Relaxed structures: P63/mmc Mg(0001) on Pm-3m MgPd(110)

10 cells of Mg(0001) on 6 of MgPd(110), with [1-100] along [1-11]; the film is strained by +0.0% and −2.0% in the plane and +0.6% along its normal. The learned potential PET-MAD placed the film on the substrate, for up to three pairs of terminations. DFT then relaxed up to 6 Å on each side of the interface, with the rest of the substrate held and the rest of the film rigid, and the same atoms of each slab alone.

The interface (Mg86Pd36), relaxed in r2SCAN+rVV10:
122
Lattice="3.1422 4.4437 0 -12.5688 8.8875 0 0 0 38.4" pbc="T T F"
Mg -3.143 2.223 7.203
Mg -0.001 2.223 7.203
Mg -9.427 6.667 7.203
Mg -6.285 6.667 7.203
Mg -3.143 6.667 7.203
Mg -9.427 11.111 7.203
Pd -4.713 4.445 7.432
Pd -1.571 4.445 7.432
Pd 1.571 4.445 7.432
Pd -10.997 8.888 7.432
Pd -7.855 8.888 7.432
Pd -4.713 8.888 7.432
Pd -1.571 2.221 9.493
Pd 1.571 2.221 9.493
Mg -3.142 4.442 9.528
Mg 0 4.442 9.528
Mg 3.142 4.442 9.528
Pd -7.855 6.664 9.493
Pd -4.713 6.665 9.493
Pd -1.571 6.664 9.493
Mg -9.427 8.886 9.528
Mg -6.284 8.886 9.528
Mg -3.142 8.886 9.528
Pd -7.855 11.108 9.493
Mg -3.142 2.222 11.712
Mg 0 2.222 11.712
Pd -4.713 4.444 11.712
Pd -1.571 4.444 11.712
Pd 1.571 4.444 11.712
Mg -9.427 6.666 11.712
Mg -6.284 6.666 11.712
Mg -3.142 6.666 11.712
Pd -10.998 8.887 11.712
Pd -7.855 8.887 11.712
Pd -4.713 8.887 11.712
Mg -9.427 11.109 11.712
Pd 1.571 2.239 13.934
Mg -3.126 4.442 13.924
Mg -0.016 4.45 13.923
Pd -7.873 6.666 13.933
Pd -4.714 6.654 13.933
Mg -12.553 8.895 13.907
Mg -9.422 8.902 13.915
Mg -6.288 8.879 13.915
Mg -3.158 8.886 13.905
Pd -7.838 11.115 13.936
Pd -1.572 2.218 13.95
Pd -1.569 6.676 13.95
Pd -4.738 4.439 16.067
Pd 1.59 4.467 16.067
Pd -10.981 8.902 16.099
Pd -7.854 8.895 16.108
Pd -4.726 8.882 16.101
Mg -3.145 2.228 16.235
Mg 0.018 2.258 16.198
Pd -1.57 4.448 16.154
Mg -3.153 6.642 16.191
Mg -9.425 6.67 16.207
Mg -6.323 6.668 16.164
Mg -9.398 11.121 16.169
Mg -0.047 0.105 18.241
Mg -3.27 4.405 18.297
Mg 0.127 4.496 18.306
Mg -9.425 8.755 18.284
Mg -3.095 8.801 18.255
Mg -6.28 9.035 18.29
Pd -4.843 6.74 18.38
Pd -10.861 11.049 18.419
Pd -1.496 2.414 18.544
Pd -1.659 6.487 18.553
Pd -7.71 6.653 18.604
Pd -7.995 11.142 18.587
Mg -9.429 6.702 20.711
Mg 0.828 2.686 20.78
Mg -1.569 4.475 20.785
Mg -3.977 6.278 20.752
Mg -9.097 9.954 20.841
Mg -4.384 3.17 20.879
Mg 1.239 5.768 20.885
Mg -6.635 7.889 20.872
Mg -11.827 8.449 20.897
Mg -3.895 9.406 20.905
Mg -0.071 1.24 23.426
Mg -2.586 3.03 23.43
Mg 0.214 4.351 23.406
Mg -5.119 4.819 23.387
Mg -2.27 6.126 23.421
Mg -4.793 7.89 23.418
Mg -10.099 8.354 23.401
Mg -7.288 9.701 23.382
Mg -9.83 11.481 23.433
Mg -7.639 6.576 23.463
Mg -1.871 1.373 25.985
Mg 0.957 2.706 25.985
Mg -4.384 3.151 25.985
Mg -1.557 4.484 25.985
Mg -6.898 4.928 25.985
Mg -4.07 6.261 25.985
Mg -9.412 6.705 25.985
Mg -6.584 8.039 25.985
Mg -11.926 8.483 25.985
Mg -9.098 9.816 25.985
Mg -0.073 1.245 28.593
Mg -2.587 3.023 28.593
Mg 0.241 4.356 28.593
Mg -5.101 4.8 28.593
Mg -2.273 6.133 28.593
Mg -7.615 6.578 28.593
Mg -4.787 7.911 28.593
Mg -10.128 8.355 28.593
Mg -7.3 9.688 28.593
Mg -9.814 11.466 28.593
Mg -1.871 1.371 31.222
Mg 0.957 2.705 31.222
Mg -4.384 3.149 31.222
Mg -1.556 4.482 31.222
Mg -6.898 4.926 31.222
Mg -4.07 6.26 31.222
Mg -9.412 6.704 31.222
Mg -6.584 8.037 31.222
Mg -11.926 8.482 31.222
Mg -9.098 9.815 31.222

The strained slab of P63/mmc Mg(0001) alone (Mg50), relaxed in r2SCAN+rVV10:
50
Lattice="3.1422 4.4437 0 -12.5688 8.8875 0 0 0 24" pbc="T T F"
Mg -1.887 1.371 6.767
Mg 0.944 2.704 6.772
Mg -4.4 3.149 6.766
Mg -1.572 4.481 6.767
Mg -6.915 4.927 6.765
Mg -4.085 6.258 6.767
Mg -9.425 6.703 6.769
Mg -6.598 8.038 6.768
Mg -11.938 8.482 6.766
Mg -9.113 9.815 6.766
Mg -0.084 1.254 9.398
Mg -2.598 3.032 9.396
Mg 0.23 4.364 9.398
Mg -5.111 4.81 9.395
Mg -2.283 6.143 9.396
Mg -7.623 6.586 9.398
Mg -4.797 7.921 9.396
Mg -10.136 8.364 9.397
Mg -7.31 9.697 9.396
Mg -9.823 11.475 9.393
Mg -1.885 1.372 11.998
Mg 0.943 2.705 11.998
Mg -4.399 3.149 11.998
Mg -1.571 4.482 11.998
Mg -6.913 4.927 11.998
Mg -4.085 6.26 11.998
Mg -9.427 6.704 11.998
Mg -6.599 8.037 11.998
Mg -11.94 8.482 11.998
Mg -9.112 9.815 11.998
Mg -0.088 1.244 14.605
Mg -2.602 3.022 14.605
Mg 0.226 4.355 14.605
Mg -5.115 4.799 14.605
Mg -2.287 6.132 14.605
Mg -7.629 6.577 14.605
Mg -4.801 7.91 14.605
Mg -10.143 8.354 14.605
Mg -7.315 9.687 14.605
Mg -9.829 11.465 14.605
Mg -1.885 1.37 17.235
Mg 0.943 2.703 17.235
Mg -4.399 3.148 17.235
Mg -1.571 4.481 17.235
Mg -6.913 4.925 17.235
Mg -4.085 6.258 17.235
Mg -9.427 6.703 17.235
Mg -6.598 8.036 17.235
Mg -11.94 8.48 17.235
Mg -9.112 9.813 17.235
